Relaxed structures from a DFT study of Ga on Si's site in SiC (P63mc)

They can include metastable forms and reference structures, such as a clean host or a free molecule. Learned potentials proposed many of the starting structures, and made any amorphous part.

A periodic cell (C200GaSi199, charge -1), relaxed in r2SCAN:
400
Lattice="15.3893 0 0 -7.6947 13.3275 0 0 0 20.1545" pbc="T T T"
Si 0 0.001 0.002
Si 3.077 -0.001 -0.001
Si 6.155 0 -0.001
Si 9.233 0 -0.001
Si 12.312 -0.001 -0.001
Si -1.539 2.666 0.003
Si 1.538 2.666 0.003
Si 4.617 2.667 -0.001
Si 7.694 2.666 0
Si 10.772 2.667 -0.001
Si -3.078 5.331 0.002
Si 0 5.331 0.003
Si 3.077 5.331 0.002
Si 6.155 5.331 0.001
Si 9.233 5.331 0.001
Si -4.617 7.997 0.001
Si -1.54 7.997 -0.001
Si 1.54 7.997 -0.001
Si 4.617 7.997 0.001
Si 7.694 7.997 0.001
Si -6.156 10.662 0.001
Si -3.079 10.662 0
Si 0 10.662 -0.001
Si 3.078 10.662 0
Si 6.156 10.662 0.001
C 0 0 1.889
C 6.156 0 1.887
C 9.233 0 1.887
C -1.54 2.665 1.889
C 1.54 2.665 1.889
C 4.619 2.667 1.884
C 7.694 2.666 1.887
C 10.77 2.667 1.884
C -3.078 5.331 1.889
C 0 5.332 1.889
C 3.077 5.331 1.889
C 6.156 5.331 1.889
C 9.233 5.331 1.889
C -4.617 7.997 1.889
C -1.541 7.998 1.884
C 1.54 7.998 1.884
C 4.617 7.997 1.889
C 7.694 7.997 1.889
C -6.156 10.662 1.889
C -3.078 10.662 1.887
C 0 10.662 1.887
C 3.078 10.662 1.887
C 6.155 10.662 1.889
C -4.617 13.325 1.884
C 4.616 13.325 1.884
Si 0 1.779 2.527
Si 3.081 1.775 2.517
Si 6.156 1.777 2.519
Si 9.233 1.777 2.519
Si 12.308 1.775 2.517
Si -1.538 4.442 2.527
Si 1.538 4.442 2.527
Si 4.615 4.442 2.522
Si 7.694 4.443 2.521
Si 10.773 4.442 2.522
Si -3.077 7.108 2.522
Si 0 7.112 2.517
Si 3.077 7.108 2.522
Si 6.155 7.108 2.521
Si 9.234 7.108 2.521
Si -4.617 9.774 2.521
Si -1.54 9.774 2.519
Si 1.539 9.774 2.519
Si 4.616 9.774 2.521
Si 7.694 9.774 2.521
Si -6.156 12.44 2.522
Si -3.078 12.439 2.519
Si 0 12.439 2.519
Si 3.078 12.439 2.519
Si 6.155 12.44 2.522
C 0 1.778 4.417
C 3.088 1.771 4.399
C 6.158 1.776 4.412
C 9.231 1.776 4.412
C 12.3 1.771 4.399
C -1.538 4.442 4.417
C 1.538 4.442 4.417
C 4.617 4.442 4.415
C 7.694 4.443 4.415
C 10.772 4.442 4.415
C -3.078 7.109 4.415
C 0 7.121 4.399
C 3.077 7.109 4.415
C 6.155 7.108 4.416
C 9.233 7.108 4.416
C -4.617 9.774 4.415
C -1.54 9.776 4.412
C 1.539 9.776 4.412
C 4.616 9.774 4.415
C 7.694 9.774 4.416
C -6.155 12.439 4.415
C -3.076 12.437 4.412
C 0 12.439 4.413
C 3.076 12.437 4.412
C 6.155 12.439 4.415
Si 0 0.006 5.043
Si 3.081 0.001 5.039
Si 6.156 0 5.037
Si 9.233 0 5.037
Si 12.308 0.001 5.039
Si 1.551 2.659 5.048
Si 4.617 2.663 5.039
Si 7.694 2.665 5.039
Si 10.771 2.663 5.039
Si 13.838 2.659 5.048
Si -3.073 5.328 5.043
Si 0 5.345 5.048
Si 3.073 5.328 5.043
Si 6.154 5.33 5.04
Si 9.235 5.33 5.04
Si -4.615 7.996 5.04
Si -1.537 7.999 5.039
Si 1.537 7.999 5.039
Si 4.615 7.996 5.04
Si 7.694 7.997 5.039
Si -6.156 10.664 5.04
Si -3.077 10.663 5.039
Si 0 10.663 5.037
Si 3.077 10.663 5.039
Si 6.155 10.664 5.04
C 0 0.002 6.929
C 6.158 -0.001 6.926
C 9.231 -0.001 6.926
C 1.628 2.614 6.892
C 13.761 2.614 6.892
C 4.636 2.665 6.927
C 7.694 2.666 6.928
C 10.753 2.665 6.927
C -3.077 5.33 6.929
C 3.076 5.33 6.929
C 6.156 5.332 6.928
C 9.233 5.332 6.928
C 0 5.435 6.892
C -4.618 7.997 6.928
C -1.548 8.014 6.927
C 1.548 8.014 6.927
C 4.617 7.997 6.928
C 7.694 7.997 6.928
C -6.156 10.661 6.928
C -3.078 10.662 6.928
C 0 10.665 6.926
C 3.078 10.662 6.928
C 6.156 10.661 6.928
C -4.607 13.312 6.927
C 4.606 13.311 6.927
Si 1.553 0.894 7.549
Si 13.836 0.894 7.549
Si 3.08 3.54 7.549
Si 12.309 3.54 7.549
Si -1.528 6.229 7.549
Si 1.527 6.229 7.549
Si 4.618 0.888 7.555
Si 7.694 0.889 7.556
Si 10.771 0.888 7.555
Ga 0 3.554 7.562
Si 6.159 3.552 7.557
Si 9.23 3.552 7.557
Si 4.611 6.217 7.557
Si 7.694 6.22 7.557
Si 10.778 6.217 7.557
Si -3.078 8.889 7.557
Si 0 8.887 7.555
Si 3.078 8.889 7.557
Si 6.155 8.885 7.557
Si 9.233 8.885 7.557
Si -4.614 11.549 7.557
Si 4.613 11.549 7.557
Si -1.539 11.551 7.556
Si 1.539 11.551 7.556
Si 7.694 11.557 7.557
C 1.54 0.891 9.453
C 4.617 0.888 9.453
C 7.694 0.889 9.453
C 10.772 0.888 9.453
C 13.849 0.891 9.453
C 3.077 3.552 9.453
C 6.156 3.554 9.454
C 9.233 3.554 9.454
C 12.312 3.552 9.453
C -1.537 6.22 9.453
C 1.536 6.22 9.453
C 4.616 6.22 9.454
C 7.694 6.22 9.454
C 10.773 6.22 9.454
C -3.078 8.886 9.454
C 0 8.886 9.453
C 3.078 8.886 9.454
C 6.155 8.885 9.454
C 9.233 8.885 9.454
C -4.617 11.55 9.454
C -1.539 11.551 9.453
C 1.539 11.551 9.453
C 4.616 11.55 9.454
C 7.694 11.551 9.454
C 0 3.554 9.567
Si 0 0.007 10.07
Si 3.074 0.004 10.074
Si 6.154 0.001 10.075
Si 9.234 0.001 10.075
Si 12.315 0.004 10.074
Si -1.53 2.671 10.09
Si 1.53 2.671 10.09
Si 4.612 2.667 10.074
Si 7.694 2.666 10.075
Si 10.777 2.667 10.074
Si -3.073 5.328 10.07
Si 0 5.321 10.09
Si 3.072 5.328 10.07
Si 6.154 5.331 10.075
Si 9.235 5.331 10.075
Si -4.616 7.996 10.075
Si -1.538 7.992 10.074
Si 1.537 7.992 10.074
Si 4.615 7.996 10.075
Si 7.694 7.997 10.075
Si -6.156 10.664 10.075
Si -3.079 10.662 10.075
Si 0 10.661 10.075
Si 3.078 10.662 10.075
Si 6.156 10.664 10.075
C 0 0.001 11.966
C 3.079 0 11.968
C 6.156 0 11.966
C 9.233 0 11.966
C 12.31 0 11.968
C 1.548 2.66 11.986
C 4.618 2.665 11.968
C 7.694 2.665 11.967
C 10.771 2.665 11.968
C 13.84 2.66 11.986
C -3.077 5.331 11.966
C 0 5.343 11.986
C 3.077 5.331 11.966
C 6.155 5.331 11.966
C 9.234 5.331 11.966
C -4.617 7.997 11.966
C -1.539 7.998 11.968
C 1.538 7.998 11.968
C 4.616 7.997 11.966
C 7.694 7.997 11.966
C -6.156 10.663 11.966
C -3.078 10.662 11.967
C 0 10.663 11.966
C 3.077 10.662 11.967
C 6.155 10.663 11.966
Si 0 1.779 12.6
Si 3.08 1.776 12.603
Si 6.155 1.778 12.595
Si 9.234 1.778 12.595
Si 12.309 1.776 12.603
Si -1.538 4.442 12.6
Si 1.537 4.442 12.6
Si 4.615 4.442 12.595
Si 7.694 4.443 12.595
Si 10.774 4.442 12.595
Si -3.077 7.107 12.595
Si 0 7.11 12.603
Si 3.076 7.107 12.595
Si 6.155 7.108 12.595
Si 9.234 7.108 12.595
Si -4.617 9.774 12.595
Si -1.539 9.773 12.595
Si 1.539 9.773 12.595
Si 4.617 9.774 12.595
Si 7.694 9.774 12.595
Si -6.157 12.441 12.595
Si -3.079 12.439 12.595
Si 0 12.439 12.595
Si 3.078 12.439 12.595
Si 6.156 12.441 12.595
C 0 1.776 14.498
C 3.081 1.775 14.5
C 6.156 1.777 14.493
C 9.233 1.777 14.493
C 12.308 1.775 14.5
C -1.54 4.443 14.498
C 1.539 4.443 14.498
C 4.617 4.442 14.493
C 7.694 4.443 14.492
C 10.772 4.442 14.493
C -3.078 7.108 14.493
C 0 7.112 14.5
C 3.077 7.108 14.493
C 6.155 7.108 14.492
C 9.233 7.108 14.492
C -4.617 9.774 14.492
C -1.539 9.774 14.493
C 1.539 9.774 14.493
C 4.617 9.774 14.492
C 7.694 9.774 14.492
C -6.156 12.439 14.493
C -3.078 12.439 14.493
C 0 12.439 14.492
C 3.077 12.439 14.493
C 6.155 12.439 14.493
Si 0 0.001 15.116
Si 3.078 0 15.117
Si 6.156 0 15.114
Si 9.233 0 15.114
Si 12.31 0 15.117
Si -1.54 2.665 15.117
Si 1.54 2.665 15.117
Si 4.617 2.665 15.117
Si 7.694 2.665 15.114
Si 10.771 2.665 15.117
Si -3.078 5.331 15.116
Si 0 5.332 15.117
Si 3.077 5.331 15.116
Si 6.155 5.331 15.114
Si 9.234 5.331 15.114
Si -4.617 7.997 15.114
Si -1.539 7.998 15.117
Si 1.539 7.998 15.117
Si 4.616 7.997 15.114
Si 7.694 7.997 15.114
Si -6.156 10.663 15.114
Si -3.078 10.662 15.114
Si 0 10.662 15.114
Si 3.077 10.662 15.114
Si 6.155 10.663 15.114
C 0 -0.001 17.006
C 3.078 -0.001 17.006
C 6.156 0 17.004
C 9.233 0 17.004
C 12.311 -0.001 17.006
C -1.54 2.666 17.007
C 1.539 2.666 17.007
C 4.617 2.666 17.006
C 7.694 2.666 17.004
C 10.771 2.666 17.006
C -3.079 5.332 17.006
C 0 5.332 17.007
C 3.078 5.332 17.006
C 6.156 5.332 17.004
C 9.233 5.332 17.004
C -4.618 7.997 17.004
C -1.54 7.997 17.006
C 1.54 7.997 17.006
C 4.617 7.997 17.004
C 7.694 7.997 17.004
C -6.156 10.662 17.004
C -3.078 10.662 17.004
C 0 10.662 17.004
C 3.078 10.662 17.004
C 6.156 10.662 17.004
Si 1.538 0.889 17.637
Si 4.617 0.889 17.635
Si 7.694 0.889 17.635
Si 10.772 0.889 17.635
Si 13.85 0.889 17.637
Si 0 3.554 17.637
Si 3.078 3.554 17.637
Si 6.156 3.555 17.635
Si 9.233 3.555 17.635
Si 12.311 3.554 17.637
Si -1.539 6.22 17.637
Si 1.539 6.22 17.637
Si 4.617 6.22 17.636
Si 7.694 6.22 17.635
Si 10.772 6.22 17.636
Si -3.079 8.885 17.635
Si 0 8.885 17.635
Si 3.078 8.885 17.635
Si 6.156 8.885 17.635
Si 9.233 8.885 17.635
Si -4.617 11.55 17.635
Si -1.539 11.551 17.635
Si 1.539 11.551 17.635
Si 4.617 11.55 17.635
Si 7.694 11.551 17.636
C 1.539 0.889 19.531
C 4.617 0.889 19.53
C 7.694 0.889 19.53
C 10.772 0.889 19.53
C 13.85 0.889 19.531
C 0 3.554 19.532
C 3.078 3.554 19.531
C 6.156 3.555 19.53
C 9.233 3.555 19.53
C 12.311 3.554 19.531
C -1.539 6.22 19.531
C 1.539 6.22 19.531
C 4.617 6.22 19.531
C 7.694 6.22 19.531
C 10.772 6.22 19.531
C -3.079 8.885 19.53
C 0 8.885 19.53
C 3.079 8.885 19.53
C 6.156 8.885 19.531
C 9.233 8.885 19.531
C -4.617 11.55 19.53
C 4.617 11.55 19.53
C -1.539 11.551 19.53
C 1.539 11.551 19.53
C 7.694 11.55 19.531
